Relaxed structures from a DFT study of an O vacancy in amorphous In-Ga-Zn oxide (In:Ga:Zn = 1:1:4)

They can include metastable forms and reference structures, such as a clean host or a free molecule. Learned potentials proposed many of the starting structures, and made any amorphous part.

A periodic cell (Ga12In12O83Zn48, charge +2), relaxed in r2SCAN:
155
Lattice="12.4251 0 0 0 12.4251 0 0 0 12.4251" pbc="T T T"
Zn 5.759 1.651 0.28
Zn 3.889 4.491 0.336
Zn 5.918 9.424 0.325
O 4.119 0.55 0.351
Zn 10.7 3.418 0.534
O 2.182 3.525 0.63
O 9.867 10.177 0.564
O 2.294 10.806 0.617
O 5.586 3.588 0.818
Ga 1.212 12.375 0.85
Zn 7.527 4.051 0.88
Ga 10.581 8.516 0.851
O 11.09 5.322 0.99
In 0.71 6.072 1.113
Zn 7.459 7.14 1.15
O 4.347 8.459 1.138
O 2.909 6.095 1.158
O 12.416 8.337 1.171
O 11.817 12.09 1.155
O 9.095 0.375 1.483
O 9.335 7.481 1.707
Zn 8.525 10.812 1.769
O 6.881 9.902 1.886
Ga 10.766 0.739 2.244
O 10.955 2.539 2.173
Ga 2.161 2.685 2.225
Zn 3.362 9.874 2.158
Zn 4.437 0.482 2.321
O 1.547 0.941 2.3
O 6.25 1.259 2.266
O 8.473 4.617 2.517
Zn 10.117 5.891 2.585
In 4.115 6.915 2.702
Zn 5.575 3.119 2.772
O 6.329 6.863 2.754
O 3.82 2.287 2.935
Zn 7.812 0.587 3.102
O 0.415 6.45 3.146
O 3.76 11.419 3.301
Zn 9.531 3.28 3.366
O 2.741 8.46 3.394
Zn 6.636 8.735 3.355
In 0.564 8.532 3.51
O 0.632 10.627 3.584
O 8.901 11.357 3.61
O 1.498 3.517 3.759
Zn 1.88 12.022 3.916
O 11.168 0.582 4.044
Zn 7.476 5.595 3.973
O 10.953 8.942 4.04
O 6.128 4.203 4.238
O 8.283 1.978 4.379
Zn 0.049 2.342 4.39
Zn 1.502 5.398 4.353
O 3.454 5.786 4.371
O 9.672 6.155 4.45
In 11.228 10.977 4.626
Zn 3.063 2.308 4.749
O 10.848 3.328 4.844
O 5.309 8.987 4.786
O 8.037 8.698 4.888
Zn 4.86 10.952 4.855
Ga 9.773 7.914 4.982
O 1.587 1.122 5.096
Ga 8.165 10.6 5.082
Zn 9.924 1.549 5.295
Zn 6.707 2.634 5.343
O 6.623 11.593 5.429
In 3.293 8.491 5.464
Zn 10.94 5.098 5.601
O 4.681 2.603 5.7
In 4.848 5.046 5.806
O 1.199 8.586 5.828
O 3.206 10.621 6.037
O 0.409 5.721 6.069
O 6.931 5.986 6.057
O 9.628 10.72 6.203
In 6.405 7.99 6.422
O 12.347 11.576 6.421
O 4.431 7.113 6.571
O 10.389 7.832 6.747
Zn 12.389 7.538 6.825
Zn 1.313 10.299 6.787
O 0.446 2.952 7.041
In 0.911 0.941 7.112
O 10.354 1.308 7.09
O 7.3 2.993 7.184
Zn 7.972 4.892 7.298
O 9.888 4.915 7.3
Zn 6.881 11.526 7.324
Zn 4.156 2.189 7.446
Zn 10.737 11.878 7.52
O 7.192 9.534 7.564
In 1.368 4.678 7.685
Zn 9.197 9.193 7.711
O 2.887 0.733 7.824
Zn 11.037 3.289 7.82
O 4.299 4.288 7.808
Zn 3.758 11.331 7.788
Zn 8.657 1.849 7.964
O 3.933 9.315 8.445
Zn 3.975 7.291 8.451
O 8.003 0.126 8.617
Zn 6.02 3.538 8.679
In 10.385 6.447 8.693
O 5.474 11.568 8.651
O 2.431 6.132 8.81
O 1.105 10.383 8.8
O 12.107 4.856 8.865
O 12.154 7.708 8.851
O 10.248 10.533 8.886
O 12.357 0.552 9.033
O 8.832 7.77 9.133
O 5.062 1.971 9.228
O 5.756 7.504 9.205
O 9.814 2.665 9.309
O 7.321 4.746 9.388
Zn 11.831 9.518 9.423
In 5.891 9.607 9.458
Zn 3.222 1.358 9.73
Zn 3.534 4.68 9.722
Zn 6.25 0.536 9.755
Zn 2.657 9.634 9.766
Ga 8.949 11.518 9.808
O 2.424 3.112 9.956
Zn 1.143 7.015 10.024
Ga 0.951 11.882 10.111
Zn 11.168 1.595 10.17
O 2.877 11.806 10.229
Zn 8.775 3.874 10.419
O 7.84 10.22 10.432
O 10.155 5.318 10.521
Ga 11.902 4.694 10.669
In 6.468 6.239 10.663
Ga 8.618 8.568 10.793
O 9.98 0.09 11.038
O 2.171 8.346 11.116
O 4.425 5.685 11.196
O 12.309 10.556 11.163
O 4.899 10.182 11.318
O 11.881 3.006 11.397
O 6.924 0.86 11.453
Zn 1.415 2.626 11.538
O 0.698 5.801 11.463
O 10.217 7.985 11.517
O 1.042 0.688 11.606
O 7.077 8.074 11.794
Ga 3.739 11.478 11.855
Zn 3.535 7.337 12.119
Zn 8.612 1.173 12.219
O 8.893 3.084 12.223
O 7.758 5.658 12.248
Zn 9.697 6.151 12.2
Ga 10.941 11.372 12.151
Zn 1.049 9.372 12.353

A periodic cell (Ga12In12O83Zn48, charge +2), relaxed in HSE06:
155
Lattice="12.4251 0 0 0 12.4251 0 0 0 12.4251" pbc="T T T"
O 4.126 0.531 0.35
Zn 5.758 1.642 0.291
Zn 3.899 4.486 0.33
Zn 5.896 9.4 0.311
Zn 10.714 3.421 0.556
O 2.224 3.491 0.618
O 9.89 10.184 0.577
O 2.287 10.809 0.616
O 5.598 3.586 0.832
Ga 10.58 8.518 0.839
Ga 1.209 12.378 0.839
Zn 7.535 4.058 0.877
O 11.098 5.329 0.998
In 0.695 6.118 1.112
Zn 7.453 7.156 1.144
O 4.325 8.453 1.147
O 11.816 12.108 1.142
O 2.898 6.09 1.165
O 12.411 8.337 1.155
O 9.085 0.372 1.473
O 9.335 7.484 1.691
Zn 8.518 10.801 1.756
O 6.894 9.854 1.854
Ga 10.744 0.722 2.238
O 10.947 2.52 2.19
Ga 2.171 2.68 2.215
Zn 3.353 9.873 2.173
Zn 4.427 0.478 2.317
O 1.549 0.94 2.288
O 6.238 1.252 2.273
O 8.474 4.618 2.529
Zn 10.094 5.9 2.58
In 4.093 6.911 2.703
O 6.304 6.864 2.746
Zn 5.561 3.11 2.778
O 3.811 2.275 2.945
Zn 7.805 0.592 3.102
O 0.452 6.482 3.14
Zn 6.628 8.732 3.349
O 3.761 11.42 3.31
Zn 9.517 3.269 3.379
O 2.751 8.457 3.419
In 0.576 8.538 3.539
O 0.645 10.621 3.603
O 8.855 11.359 3.589
O 1.486 3.521 3.727
Zn 1.877 12.042 3.909
O 11.148 0.552 4.031
Zn 7.442 5.595 3.953
O 10.971 8.954 4.055
O 6.124 4.19 4.249
Zn 0.03 2.341 4.323
Zn 1.514 5.398 4.338
O 8.281 1.973 4.386
O 3.472 5.759 4.36
O 9.697 6.173 4.448
In 11.253 10.973 4.642
Zn 3.043 2.326 4.746
O 10.849 3.323 4.848
O 5.315 9 4.785
O 8.046 8.705 4.88
Zn 4.866 10.962 4.864
Ga 9.781 7.925 4.982
O 1.564 1.142 5.094
Ga 8.169 10.604 5.073
Zn 9.933 1.54 5.291
Zn 6.71 2.642 5.36
In 3.303 8.522 5.475
O 6.631 11.582 5.454
Zn 10.93 5.098 5.599
O 4.656 2.625 5.705
In 4.854 5.05 5.806
O 1.212 8.592 5.838
O 0.41 5.725 6.063
O 6.926 5.995 6.053
O 3.222 10.623 6.057
O 9.64 10.731 6.177
In 6.407 7.994 6.387
O 12.361 11.591 6.425
O 4.435 7.129 6.547
O 10.392 7.84 6.742
Zn 12.386 7.544 6.819
Zn 1.322 10.308 6.792
In 0.912 0.959 7.111
O 10.344 1.308 7.089
O 0.454 2.962 7.099
O 7.322 3.002 7.187
Zn 7.977 4.906 7.303
O 9.896 4.932 7.311
Zn 6.893 11.492 7.344
Zn 4.156 2.202 7.45
Zn 10.738 11.879 7.508
O 7.19 9.5 7.56
In 1.325 4.708 7.689
Zn 9.195 9.178 7.712
O 2.881 0.739 7.817
Zn 11.03 3.292 7.827
O 4.351 4.314 7.812
Zn 3.762 11.337 7.81
Zn 8.664 1.84 7.978
Zn 3.987 7.283 8.43
O 3.926 9.304 8.452
O 8.008 0.117 8.625
Zn 6.037 3.537 8.669
In 10.396 6.447 8.708
O 5.483 11.543 8.664
O 2.428 6.118 8.792
O 1.107 10.387 8.803
O 12.101 4.881 8.891
O 12.152 7.71 8.85
O 10.243 10.531 8.872
O 12.367 0.558 9.031
O 8.843 7.752 9.13
O 5.073 1.963 9.211
O 5.74 7.5 9.24
O 9.822 2.665 9.317
O 7.322 4.744 9.408
Zn 11.832 9.526 9.415
In 5.876 9.588 9.46
Zn 3.232 1.357 9.72
Zn 3.533 4.675 9.706
Zn 6.255 0.531 9.753
Zn 2.655 9.629 9.771
Ga 8.95 11.503 9.807
O 2.443 3.105 9.961
Zn 1.143 7 10.02
Ga 0.952 11.884 10.105
Zn 11.176 1.594 10.177
O 2.873 11.805 10.229
Zn 8.79 3.881 10.428
O 7.838 10.204 10.413
O 10.159 5.327 10.533
Ga 11.896 4.701 10.692
In 6.458 6.223 10.669
Ga 8.601 8.551 10.778
O 9.979 0.076 11.033
O 2.164 8.336 11.112
O 4.425 5.674 11.195
O 12.309 10.564 11.159
O 4.882 10.176 11.312
O 6.924 0.878 11.449
O 11.888 3.012 11.406
Zn 1.421 2.628 11.531
O 0.691 5.808 11.478
O 10.196 7.993 11.516
O 1.05 0.685 11.599
O 7.066 8.062 11.777
Ga 3.728 11.47 11.853
Zn 3.522 7.324 12.123
Ga 10.945 11.374 12.148
Zn 8.614 1.177 12.207
O 8.909 3.088 12.235
Zn 9.691 6.157 12.208
O 7.75 5.665 12.251
Zn 1.047 9.376 12.343

A periodic cell (Ga12In12O83Zn48), relaxed in r2SCAN:
155
Lattice="12.4251 0 0 0 12.4251 0 0 0 12.4251" pbc="T T T"
Zn 3.971 4.498 0.224
Zn 5.732 1.648 0.337
Zn 5.922 9.287 0.324
O 4.07 0.591 0.425
O 9.822 10.185 0.483
Zn 10.686 3.349 0.558
O 2.214 3.546 0.558
O 2.295 10.858 0.556
O 5.566 3.591 0.845
Ga 10.635 8.573 0.837
Ga 1.169 12.38 0.793
Zn 7.479 4.169 0.855
O 4.271 8.527 1.048
O 11.188 5.174 1.06
O 3.011 6.033 1.122
O 11.773 12.127 1.119
In 0.928 5.407 1.244
O 12.398 8.697 1.249
Zn 7.618 7.177 1.442
O 8.984 0.313 1.458
O 9.579 7.353 1.708
Zn 8.484 10.698 1.737
O 7.184 9.251 1.761
Zn 3.3 10.028 2.124
Ga 10.631 0.665 2.239
O 1.554 0.973 2.212
O 10.837 2.47 2.222
Ga 2.182 2.701 2.186
O 6.163 1.304 2.317
Zn 4.35 0.581 2.433
In 4.095 7.043 2.602
O 8.083 4.506 2.66
Zn 5.568 3.173 2.827
Zn 10.78 6.111 2.754
O 6.234 6.815 2.846
Zn 7.721 0.589 3.129
O 3.734 2.42 3.073
O 1.078 3.876 3.079
O 0.37 6.494 3.051
O 2.704 8.616 3.276
Zn 9.394 3.377 3.372
In 0.563 8.6 3.37
O 3.717 11.491 3.4
Zn 6.607 8.665 3.521
O 8.575 11.288 3.536
O 0.661 10.708 3.595
Zn 1.8 12.193 3.871
O 11.014 0.471 4.018
O 10.953 8.952 4.019
Zn 12.377 2.52 4.074
Zn 7.167 5.469 4.082
O 8.218 1.965 4.405
Zn 1.537 5.369 4.424
O 9.814 6.16 4.413
O 3.371 6.252 4.375
O 5.785 4.069 4.516
In 11.295 10.94 4.672
O 10.771 3.34 4.785
O 1.442 1.377 4.935
O 5.299 9.025 4.88
Zn 3.182 2.364 4.983
Ga 9.788 7.899 4.987
O 8.052 8.669 4.961
Zn 4.794 11.039 5.021
Ga 8.139 10.573 5.135
Zn 9.899 1.558 5.272
In 3.269 8.378 5.34
Zn 6.578 2.393 5.418
O 6.62 11.559 5.529
Zn 10.892 5.069 5.649
O 4.833 1.569 5.694
O 2.658 4.096 5.829
O 1.198 8.62 5.761
In 4.54 5.155 5.901
O 0.282 5.775 6.019
O 6.895 6.008 6.042
O 9.677 10.735 6.147
O 3.328 10.504 6.316
O 0.012 11.591 6.406
In 6.367 7.957 6.622
O 4.353 7.172 6.682
O 10.413 7.855 6.748
Zn 12.406 7.569 6.792
Zn 1.395 10.295 6.764
In 0.861 1.038 7.003
O 10.288 1.24 7.066
O 0.214 2.944 7.124
O 7.34 2.958 7.192
Zn 7.913 4.857 7.224
O 9.831 4.925 7.347
Zn 4.317 2.161 7.402
Zn 6.815 11.478 7.399
In 1.365 4.623 7.472
Zn 10.813 11.877 7.504
O 7.277 9.541 7.635
Zn 9.252 9.186 7.697
O 2.808 0.849 7.79
Zn 10.953 3.334 7.913
O 4.585 4.157 7.86
Zn 3.683 11.524 7.947
Zn 8.65 1.789 7.961
Zn 3.86 7.437 8.528
O 7.949 0.101 8.665
O 2.445 6.013 8.723
In 10.449 6.437 8.718
Zn 6.166 3.396 8.786
O 12.213 7.711 8.844
O 1.232 10.361 8.797
O 10.328 10.528 8.846
O 5.424 11.346 8.753
O 12.148 4.918 8.879
O 5.804 7.504 8.938
O 12.369 0.499 8.984
O 8.897 7.753 9.124
O 5.142 1.821 9.22
O 9.802 2.609 9.345
Zn 11.919 9.508 9.416
O 7.369 4.72 9.462
Zn 2.779 9.342 9.469
Zn 3.609 4.66 9.578
Zn 3.261 1.421 9.702
In 6.075 9.508 9.659
Ga 9.051 11.549 9.757
Zn 6.226 0.356 9.855
O 2.509 3.131 9.999
Zn 1.196 6.882 9.994
Zn 11.24 1.571 10.143
Ga 1.026 11.867 10.051
O 2.957 11.901 10.178
Zn 8.84 3.878 10.443
O 8.01 10.27 10.47
O 10.19 5.326 10.605
In 6.493 6.269 10.578
Ga 11.945 4.7 10.689
Ga 8.71 8.568 10.77
O 10.009 0.132 11.026
O 4.464 5.722 11.102
O 2.127 8.328 11.07
O 12.326 10.582 11.114
O 11.884 2.99 11.399
O 6.931 8.191 11.362
O 5.077 10.37 11.418
O 1.028 0.683 11.548
O 6.895 0.88 11.503
Zn 1.426 2.608 11.482
O 0.766 5.732 11.531
O 10.263 7.967 11.53
Ga 3.758 11.541 11.835
Zn 3.457 7.309 12.052
Ga 10.947 11.364 12.109
Zn 8.603 1.194 12.206
O 8.854 3.127 12.264
Zn 9.769 6.126 12.342
Zn 1.079 9.357 12.292
O 7.736 5.879 12.36

A periodic cell (Ga12In12O83Zn48), relaxed in HSE06:
155
Lattice="12.4251 0 0 0 12.4251 0 0 0 12.4251" pbc="T T T"
Zn 3.963 4.498 0.22
Zn 5.724 1.647 0.339
Zn 5.909 9.264 0.313
O 4.072 0.575 0.42
O 9.836 10.199 0.487
Zn 10.688 3.352 0.568
O 2.189 3.562 0.587
O 2.293 10.858 0.563
O 5.56 3.596 0.842
Ga 10.629 8.583 0.825
Ga 1.174 12.381 0.795
Zn 7.478 4.177 0.856
O 11.204 5.176 1.049
O 3.014 6.033 1.132
O 4.262 8.525 1.062
O 11.777 12.146 1.115
In 0.935 5.412 1.228
O 12.386 8.713 1.243
Zn 7.622 7.177 1.436
O 8.984 0.315 1.457
O 9.589 7.359 1.699
O 7.182 9.228 1.736
Zn 8.469 10.692 1.714
Zn 3.297 10.029 2.138
Ga 10.625 0.664 2.237
O 1.563 0.972 2.211
O 10.82 2.466 2.231
Ga 2.161 2.708 2.202
O 6.145 1.317 2.315
Zn 4.337 0.59 2.426
In 4.087 7.047 2.605
O 8.066 4.495 2.671
Zn 10.806 6.138 2.735
Zn 5.548 3.177 2.825
O 6.217 6.818 2.836
O 0.395 6.51 3.017
Zn 7.705 0.603 3.119
O 3.717 2.426 3.073
O 1.071 3.879 3.102
In 0.569 8.609 3.344
O 2.702 8.613 3.286
Zn 9.377 3.359 3.38
O 3.728 11.495 3.401
Zn 6.621 8.66 3.512
O 8.458 11.273 3.505
O 0.68 10.704 3.606
Zn 1.808 12.203 3.873
O 10.967 0.422 4.01
O 10.98 8.959 4.023
Zn 12.384 2.552 4.117
Zn 7.131 5.472 4.07
O 8.206 1.958 4.412
Zn 1.541 5.39 4.412
O 9.848 6.18 4.395
O 3.375 6.258 4.373
O 5.76 4.08 4.522
In 11.332 10.929 4.685
O 10.76 3.333 4.802
O 8.066 8.673 4.944
O 5.298 9.009 4.87
O 1.432 1.379 4.952
Zn 3.175 2.375 4.982
Ga 9.799 7.912 4.974
Zn 4.804 11.02 5.018
Ga 8.136 10.574 5.125
Zn 9.895 1.54 5.262
In 3.273 8.377 5.341
Zn 6.574 2.413 5.432
Zn 10.877 5.08 5.641
O 6.618 11.536 5.563
O 4.826 1.598 5.704
O 2.66 4.106 5.844
O 1.221 8.619 5.78
In 4.526 5.155 5.906
O 0.279 5.776 6.006
O 6.91 6.019 6.04
O 9.685 10.742 6.111
O 3.342 10.504 6.322
O 0.029 11.596 6.414
In 6.363 7.95 6.609
O 4.362 7.168 6.668
O 10.42 7.863 6.731
Zn 12.405 7.571 6.781
Zn 1.412 10.292 6.779
In 0.868 1.038 7.022
O 10.281 1.239 7.062
O 0.232 2.94 7.152
O 7.36 2.97 7.197
Zn 7.924 4.869 7.225
Zn 4.308 2.172 7.412
O 9.843 4.941 7.353
Zn 6.836 11.444 7.424
In 1.348 4.641 7.451
Zn 10.803 11.873 7.477
O 7.282 9.507 7.624
Zn 9.254 9.169 7.692
O 2.807 0.854 7.803
Zn 10.955 3.339 7.906
O 4.592 4.164 7.86
Zn 3.708 11.54 7.937
Zn 8.656 1.783 7.973
Zn 3.865 7.436 8.514
O 7.962 0.092 8.673
O 2.438 5.998 8.705
In 10.466 6.434 8.724
Zn 6.172 3.4 8.771
O 12.207 7.714 8.841
O 1.232 10.369 8.807
O 10.322 10.531 8.829
O 5.433 11.325 8.765
O 12.155 4.924 8.883
O 5.811 7.495 8.936
O 12.383 0.511 8.993
O 8.918 7.738 9.115
O 5.162 1.812 9.207
O 9.81 2.617 9.343
Zn 11.922 9.52 9.406
O 7.36 4.717 9.486
Zn 2.773 9.343 9.491
Zn 3.597 4.658 9.571
Zn 3.29 1.411 9.717
In 6.056 9.486 9.659
Ga 9.053 11.531 9.763
Zn 6.241 0.353 9.853
Zn 1.196 6.874 9.983
Zn 11.235 1.568 10.146
O 2.569 3.114 10.072
Ga 1.031 11.873 10.055
O 2.956 11.896 10.189
Zn 8.852 3.887 10.447
O 8.004 10.248 10.448
O 10.202 5.332 10.603
In 6.479 6.26 10.576
Ga 11.946 4.697 10.69
Ga 8.696 8.55 10.749
O 10.006 0.121 11.023
O 4.463 5.725 11.101
O 2.112 8.315 11.081
O 12.323 10.594 11.113
O 6.923 8.176 11.34
O 11.886 2.991 11.399
O 5.063 10.352 11.416
O 6.89 0.873 11.512
Zn 1.423 2.61 11.502
O 0.77 5.723 11.525
O 10.241 7.976 11.531
O 1.041 0.682 11.555
Ga 3.753 11.528 11.839
Zn 3.451 7.306 12.06
Ga 10.954 11.375 12.113
Zn 8.596 1.196 12.208
O 8.857 3.129 12.267
Zn 9.771 6.132 12.338
Zn 1.073 9.368 12.287
O 7.736 5.883 12.355

A periodic cell (Ga12In12O83Zn48), relaxed in r2SCAN:
155
Lattice="12.4251 0 0 0 12.4251 0 0 0 12.4251" pbc="T T T"
Zn 5.785 1.567 0.341
Zn 3.947 4.423 0.29
Zn 5.986 9.4 0.322
O 4.106 0.549 0.388
O 9.746 10.162 0.481
O 2.159 3.512 0.644
O 2.29 10.783 0.566
Zn 10.783 3.124 0.781
O 5.566 3.512 0.846
Zn 7.511 3.951 0.822
Ga 10.574 8.552 0.829
Ga 1.154 12.296 0.841
O 4.324 8.498 1.031
O 11.187 5.023 1.114
In 0.931 5.365 1.24
O 3.01 6.007 1.152
Zn 7.597 6.969 1.248
O 11.771 12.056 1.196
O 12.343 8.669 1.251
O 9.074 0.425 1.518
O 9.537 7.278 1.658
Zn 8.528 10.908 1.773
O 6.897 9.96 1.903
Ga 10.821 1.087 2.063
Zn 3.357 9.978 2.101
O 1.641 0.885 2.231
O 6.211 1.28 2.345
Ga 2.132 2.646 2.281
Zn 4.368 0.579 2.397
O 7.967 4.51 2.627
In 4.091 7.062 2.612
Zn 10.797 6.101 2.739
O 6.288 6.893 2.735
Zn 5.585 3.144 2.838
O 0.37 6.478 3.029
Zn 7.859 0.679 3.115
O 3.75 2.405 3.087
O 1.051 3.794 3.22
O 2.673 8.605 3.268
Zn 6.624 8.769 3.327
O 3.75 11.465 3.317
In 0.535 8.615 3.379
Zn 9.247 3.587 3.55
O 0.621 10.715 3.601
O 8.98 11.385 3.631
O 11.183 0.757 3.879
Zn 1.864 12.109 3.917
Zn 7.098 5.545 4.047
O 10.939 8.983 4.01
O 8.233 2.034 4.447
Zn 1.541 5.385 4.406
O 9.808 6.177 4.387
O 3.378 6.259 4.391
O 5.773 4.098 4.516
In 11.167 11.103 4.464
Zn 0.125 2.566 4.554
O 10.767 3.432 4.646
O 5.269 8.98 4.737
O 8.043 8.689 4.839
Zn 4.827 10.999 4.887
O 1.61 1.272 5.03
Zn 3.274 2.327 5.017
Ga 9.792 7.923 4.969
Ga 8.198 10.581 5.059
Zn 9.977 1.599 5.201
In 3.256 8.392 5.36
O 6.649 11.51 5.417
Zn 6.598 2.447 5.458
Zn 10.883 5.117 5.647
O 4.904 1.577 5.762
O 2.668 4.077 5.835
O 1.182 8.574 5.785
In 4.531 5.14 5.923
O 0.287 5.768 6.018
O 6.978 6.03 6.009
O 3.2 10.563 6.036
O 9.646 10.665 6.183
In 6.404 8.015 6.341
O 12.339 11.633 6.327
O 4.459 7.163 6.663
Zn 1.279 10.314 6.668
O 0.179 2.889 6.803
Zn 12.367 7.554 6.807
O 10.361 7.82 6.753
O 10.249 1.244 7.013
In 0.907 0.959 7.062
O 7.337 2.981 7.232
Zn 7.923 4.884 7.277
O 9.863 4.9 7.344
Zn 6.876 11.509 7.306
In 1.367 4.579 7.432
Zn 10.721 11.838 7.444
Zn 4.357 2.074 7.484
O 7.181 9.492 7.572
Zn 9.178 9.151 7.724
O 2.853 0.721 7.833
Zn 3.74 11.314 7.763
Zn 10.988 3.259 7.86
O 4.556 4.153 7.879
Zn 8.649 1.789 7.971
Zn 3.969 7.303 8.535
O 3.937 9.316 8.493
O 7.999 0.066 8.648
O 5.467 11.552 8.624
O 2.468 6.035 8.738
In 10.4 6.414 8.733
O 1.062 10.375 8.736
Zn 6.151 3.454 8.814
O 12.222 4.71 8.847
O 12.179 7.636 8.861
O 10.269 10.499 8.854
O 12.365 0.57 9.003
O 8.84 7.724 9.168
O 5.117 1.901 9.331
O 9.816 2.609 9.331
O 5.709 7.516 9.385
Zn 11.832 9.456 9.421
O 7.404 4.745 9.451
In 5.888 9.609 9.47
Zn 3.563 4.59 9.621
Zn 3.245 1.302 9.719
Zn 2.581 9.612 9.723
Zn 6.27 0.434 9.816
Ga 8.978 11.452 9.808
O 2.481 3.034 10.023
Zn 1.184 6.846 10.007
Ga 0.929 11.858 10.071
Zn 11.183 1.554 10.206
O 2.859 11.755 10.231
O 7.865 10.149 10.421
Zn 8.863 3.876 10.476
O 10.267 5.293 10.563
Ga 11.989 4.596 10.667
In 6.51 6.206 10.733
Ga 8.653 8.508 10.845
O 9.992 0.043 11.037
O 2.157 8.284 11.064
O 12.296 10.53 11.132
O 4.442 5.61 11.168
O 5.014 10.284 11.345
O 11.892 2.937 11.45
O 6.946 0.785 11.509
Zn 1.426 2.536 11.543
O 0.75 5.695 11.528
O 10.282 7.94 11.514
O 1.004 0.624 11.599
O 7.171 8.014 11.923
Ga 3.747 11.481 11.858
Zn 3.522 7.263 12.062
Zn 8.651 1.148 12.204
Ga 10.943 11.327 12.175
O 8.96 3.052 12.265
O 7.854 5.581 12.259
Zn 9.868 6.036 12.327
Zn 1.058 9.296 12.313

A periodic cell (Ga12In12O83Zn48), relaxed in HSE06:
155
Lattice="12.4251 0 0 0 12.4251 0 0 0 12.4251" pbc="T T T"
Zn 5.779 1.558 0.348
Zn 3.945 4.424 0.296
Zn 5.979 9.384 0.319
O 4.106 0.534 0.387
O 9.761 10.169 0.476
O 2.285 10.787 0.571
O 2.135 3.533 0.672
Zn 10.78 3.134 0.777
Zn 7.511 3.961 0.831
Ga 10.572 8.557 0.814
Ga 1.156 12.304 0.836
O 5.564 3.51 0.85
O 4.313 8.5 1.044
O 11.203 5.033 1.103
In 0.934 5.385 1.217
O 3.011 6.012 1.158
Zn 7.603 6.972 1.242
O 12.336 8.678 1.242
O 11.774 12.073 1.18
O 9.067 0.421 1.512
O 9.541 7.288 1.648
Zn 8.53 10.898 1.763
O 6.901 9.945 1.889
Ga 10.807 1.076 2.076
Zn 3.345 9.982 2.116
O 1.637 0.893 2.224
Ga 2.108 2.657 2.299
Zn 4.349 0.584 2.394
O 6.195 1.277 2.35
O 7.97 4.508 2.638
In 4.08 7.069 2.613
Zn 10.813 6.121 2.722
O 6.272 6.895 2.719
Zn 5.566 3.138 2.84
O 0.389 6.494 2.997
Zn 7.848 0.675 3.11
O 3.731 2.409 3.084
O 1.047 3.794 3.258
O 2.664 8.602 3.277
Zn 6.621 8.763 3.318
O 3.742 11.471 3.324
In 0.533 8.626 3.359
Zn 9.234 3.557 3.557
O 0.616 10.711 3.615
O 8.956 11.381 3.618
O 11.157 0.724 3.883
Zn 1.846 12.125 3.91
Zn 7.073 5.547 4.035
O 10.953 8.989 4.012
O 8.223 2.021 4.45
Zn 1.54 5.406 4.394
O 9.841 6.196 4.374
O 3.381 6.264 4.387
O 5.754 4.11 4.52
In 11.168 11.094 4.47
Zn 0.13 2.598 4.6
O 10.754 3.423 4.668
O 5.264 8.965 4.726
O 8.049 8.693 4.825
Zn 4.821 10.986 4.887
O 1.603 1.274 5.044
Zn 3.265 2.333 5.013
Ga 9.797 7.933 4.96
Ga 8.196 10.58 5.048
Zn 9.971 1.587 5.2
In 3.256 8.388 5.359
O 6.645 11.48 5.435
Zn 6.596 2.466 5.471
Zn 10.87 5.124 5.643
O 4.898 1.605 5.766
O 1.199 8.566 5.798
O 2.671 4.084 5.856
In 4.517 5.139 5.924
O 0.285 5.767 6.009
O 7.002 6.045 5.999
O 3.218 10.544 6.057
O 9.653 10.672 6.155
In 6.406 8.012 6.311
O 12.353 11.636 6.334
O 4.471 7.159 6.648
O 10.362 7.83 6.739
Zn 1.29 10.31 6.664
O 0.195 2.886 6.821
Zn 12.361 7.554 6.794
O 10.251 1.241 7.013
In 0.91 0.957 7.071
O 7.361 2.993 7.233
Zn 7.935 4.898 7.278
Zn 6.883 11.472 7.322
In 1.357 4.596 7.418
O 9.876 4.922 7.357
Zn 10.719 11.832 7.424
Zn 4.347 2.078 7.487
O 7.178 9.456 7.566
Zn 9.173 9.135 7.723
O 2.847 0.721 7.844
Zn 3.744 11.309 7.782
Zn 10.995 3.271 7.863
O 4.565 4.164 7.878
Zn 8.66 1.782 7.977
Zn 3.986 7.297 8.52
O 3.935 9.302 8.512
O 8.005 0.057 8.648
O 5.476 11.526 8.637
O 2.471 6.028 8.727
In 10.411 6.419 8.744
O 1.068 10.38 8.741
Zn 6.158 3.455 8.794
O 10.262 10.497 8.839
O 12.242 4.71 8.851
O 12.172 7.637 8.857
O 12.384 0.579 9.01
O 8.852 7.71 9.167
O 5.132 1.892 9.312
O 9.826 2.615 9.329
O 5.702 7.515 9.419
Zn 11.837 9.469 9.405
O 7.395 4.744 9.469
In 5.878 9.593 9.477
Zn 3.559 4.59 9.619
Zn 3.263 1.301 9.724
Zn 2.579 9.613 9.733
Zn 6.28 0.431 9.811
Ga 8.979 11.441 9.804
Zn 1.186 6.842 9.994
O 2.524 3.026 10.076
Ga 0.936 11.862 10.072
Zn 11.184 1.552 10.204
O 2.86 11.746 10.239
O 7.867 10.135 10.403
Zn 8.871 3.881 10.475
O 10.279 5.295 10.557
Ga 11.992 4.593 10.665
In 6.502 6.192 10.741
Ga 8.642 8.495 10.834
O 9.99 0.034 11.028
O 2.15 8.278 11.066
O 12.297 10.541 11.128
O 4.446 5.609 11.176
O 5.006 10.276 11.348
O 11.899 2.938 11.443
O 6.942 0.791 11.509
O 0.75 5.694 11.519
O 10.266 7.941 11.512
O 1.024 0.626 11.597
Zn 1.428 2.542 11.562
O 7.169 8.004 11.913
Ga 3.743 11.471 11.862
Zn 3.521 7.265 12.067
Zn 8.647 1.15 12.201
Ga 10.947 11.336 12.171
O 8.954 3.054 12.264
O 7.851 5.584 12.258
Zn 9.868 6.038 12.321
Zn 1.054 9.307 12.306
